Relaxed crystal structures

TbNiIn (P-62m), relaxed in r2SCAN:
{"group": "P-62m", "cell": {"a": 7.425, "c": 3.77}, "sites": [["Tb", "3f", 0.4119, 0, 0], ["Ni", "1a", 0, 0, 0], ["Ni", "2d", "1/3", "2/3", 0.5], ["In", "3g", 0.7472, 0, 0.5]]}

LiLaNi (P-62m), relaxed in r2SCAN:
{"group": "P-62m", "cell": {"a": 7.262, "c": 4.047}, "sites": [["La", "3f", 0.4118, 0, 0], ["Ni", "1a", 0, 0, 0], ["Ni", "2d", "1/3", "2/3", 0.5], ["Li", "3g", 0.7746, 0, 0.5]]}

Li3La3Ni2Ge (P-62m), relaxed in r2SCAN:
{"group": "P-62m", "cell": {"a": 7.273, "c": 4.151}, "sites": [["La", "3f", 0.4309, 0, 0], ["Ge", "1a", 0, 0, 0], ["Ni", "2d", "1/3", "2/3", 0.5], ["Li", "3g", 0.7812, 0, 0.5]]}

LiSrNi (P-62m), relaxed in r2SCAN:
{"group": "P-62m", "cell": {"a": 7.477, "c": 4.205}, "sites": [["Sr", "3f", 0.4148, 0, 0], ["Ni", "1a", 0, 0, 0], ["Ni", "2d", "1/3", "2/3", 0.5], ["Li", "3g", 0.7743, 0, 0.5]]}

LaNiAl (P-62m), relaxed in r2SCAN:
{"group": "P-62m", "cell": {"a": 7.121, "c": 4.112}, "sites": [["La", "3f", 0.4232, 0, 0], ["Ni", "1a", 0, 0, 0], ["Ni", "2d", "1/3", "2/3", 0.5], ["Al", "3g", 0.7787, 0, 0.5]]}

La3Ni2RuAl3 (P-62m), relaxed in r2SCAN:
{"group": "P-62m", "cell": {"a": 7.04, "c": 4.268}, "sites": [["La", "3f", 0.4237, 0, 0], ["Ru", "1a", 0, 0, 0], ["Ni", "2d", "1/3", "2/3", 0.5], ["Al", "3g", 0.7758, 0, 0.5]]}

La3Ni2PtAl3 (P-62m), relaxed in r2SCAN:
{"group": "P-62m", "cell": {"a": 7.16, "c": 4.185}, "sites": [["La", "3f", 0.4314, 0, 0], ["Pt", "1a", 0, 0, 0], ["Ni", "2d", "1/3", "2/3", 0.5], ["Al", "3g", 0.7742, 0, 0.5]]}

NdNiAl (P-62m), relaxed in r2SCAN:
{"group": "P-62m", "cell": {"a": 7.029, "c": 4.053}, "sites": [["Nd", "3f", 0.4204, 0, 0], ["Ni", "1a", 0, 0, 0], ["Ni", "2d", "1/3", "2/3", 0.5], ["Al", "3g", 0.7745, 0, 0.5]]}

La3Ni2RhZn3 (P-62m), relaxed in r2SCAN:
{"group": "P-62m", "cell": {"a": 7.264, "c": 3.969}, "sites": [["La", "3f", 0.4169, 0, 0], ["Rh", "1a", 0, 0, 0], ["Ni", "2d", "1/3", "2/3", 0.5], ["Zn", "3g", 0.7659, 0, 0.5]]}

La3Mg3Ni2Cu (P-62m), relaxed in r2SCAN:
{"group": "P-62m", "cell": {"a": 7.638, "c": 4.034}, "sites": [["La", "3f", 0.4238, 0, 0], ["Cu", "1a", 0, 0, 0], ["Ni", "2d", "1/3", "2/3", 0.5], ["Mg", "3g", 0.7658, 0, 0.5]]}

La3Mg3Ni2Rh (P-62m), relaxed in r2SCAN:
{"group": "P-62m", "cell": {"a": 7.58, "c": 4.065}, "sites": [["La", "3f", 0.4187, 0, 0], ["Rh", "1a", 0, 0, 0], ["Ni", "2d", "1/3", "2/3", 0.5], ["Mg", "3g", 0.7672, 0, 0.5]]}

La3Mg3Ni2Ag (P-62m), relaxed in PBEsol:
{"group": "P-62m", "cell": {"a": 7.593, "c": 4.056}, "sites": [["La", "3f", 0.4266, 0, 0], ["Ag", "1a", 0, 0, 0], ["Ni", "2d", "1/3", "2/3", 0.5], ["Mg", "3g", 0.7553, 0, 0.5]]}

La3Mg3Ni2Ga (P-62m), relaxed in PBEsol:
{"group": "P-62m", "cell": {"a": 7.352, "c": 4.263}, "sites": [["La", "3f", 0.4273, 0, 0], ["Ga", "1a", 0, 0, 0], ["Ni", "2d", "1/3", "2/3", 0.5], ["Mg", "3g", 0.7573, 0, 0.5]]}

La3Mg3Ni2Zn (P-62m), relaxed in r2SCAN:
{"group": "P-62m", "cell": {"a": 7.617, "c": 4.138}, "sites": [["La", "3f", 0.4258, 0, 0], ["Zn", "1a", 0, 0, 0], ["Ni", "2d", "1/3", "2/3", 0.5], ["Mg", "3g", 0.76, 0, 0.5]]}

Ac3Mg3Ni2Zn (P-62m), relaxed in PBEsol:
{"group": "P-62m", "cell": {"a": 7.661, "c": 4.251}, "sites": [["Ac", "3f", 0.4256, 0, 0], ["Zn", "1a", 0, 0, 0], ["Ni", "2d", "1/3", "2/3", 0.5], ["Mg", "3g", 0.7635, 0, 0.5]]}

La3Mg3Ni2Zn (P-62m), relaxed in PBEsol:
{"group": "P-62m", "cell": {"a": 7.508, "c": 4.091}, "sites": [["La", "3f", 0.4246, 0, 0], ["Zn", "1a", 0, 0, 0], ["Ni", "2d", "1/3", "2/3", 0.5], ["Mg", "3g", 0.7567, 0, 0.5]]}

La3Mg3Ni2Al (P-62m), relaxed in PBEsol:
{"group": "P-62m", "cell": {"a": 7.364, "c": 4.322}, "sites": [["La", "3f", 0.4315, 0, 0], ["Al", "1a", 0, 0, 0], ["Ni", "2d", "1/3", "2/3", 0.5], ["Mg", "3g", 0.7547, 0, 0.5]]}

CeNiZn (P-62m), relaxed in r2SCAN:
{"group": "P-62m", "cell": {"a": 6.994, "c": 3.826}, "sites": [["Ce", "3f", 0.4178, 0, 0], ["Ni", "1a", 0, 0, 0], ["Ni", "2d", "1/3", "2/3", 0.5], ["Zn", "3g", 0.7676, 0, 0.5]]}

LaNiZn (Pnma), relaxed in r2SCAN:
{"group": "Pnma", "cell": {"a": 6.938, "b": 4.193, "c": 8.024}, "sites": [["La", "4c", 0.0503, 0.25, 0.683], ["Zn", "4c", 0.1276, 0.25, 0.0595], ["Ni", "4c", 0.7647, 0.25, 0.1179]]}

LaNiZn (C2/m), relaxed in r2SCAN:
{"group": "C2/m", "cell": {"a": 11.349, "b": 4.287, "c": 5.107, "beta": 100.32}, "sites": [["La", "4i", 0.1185, 0, 0.3104], ["Ni", "4i", 0.2086, 0, 0.8687], ["Zn", "4i", 0.3996, 0, 0.1922]]}
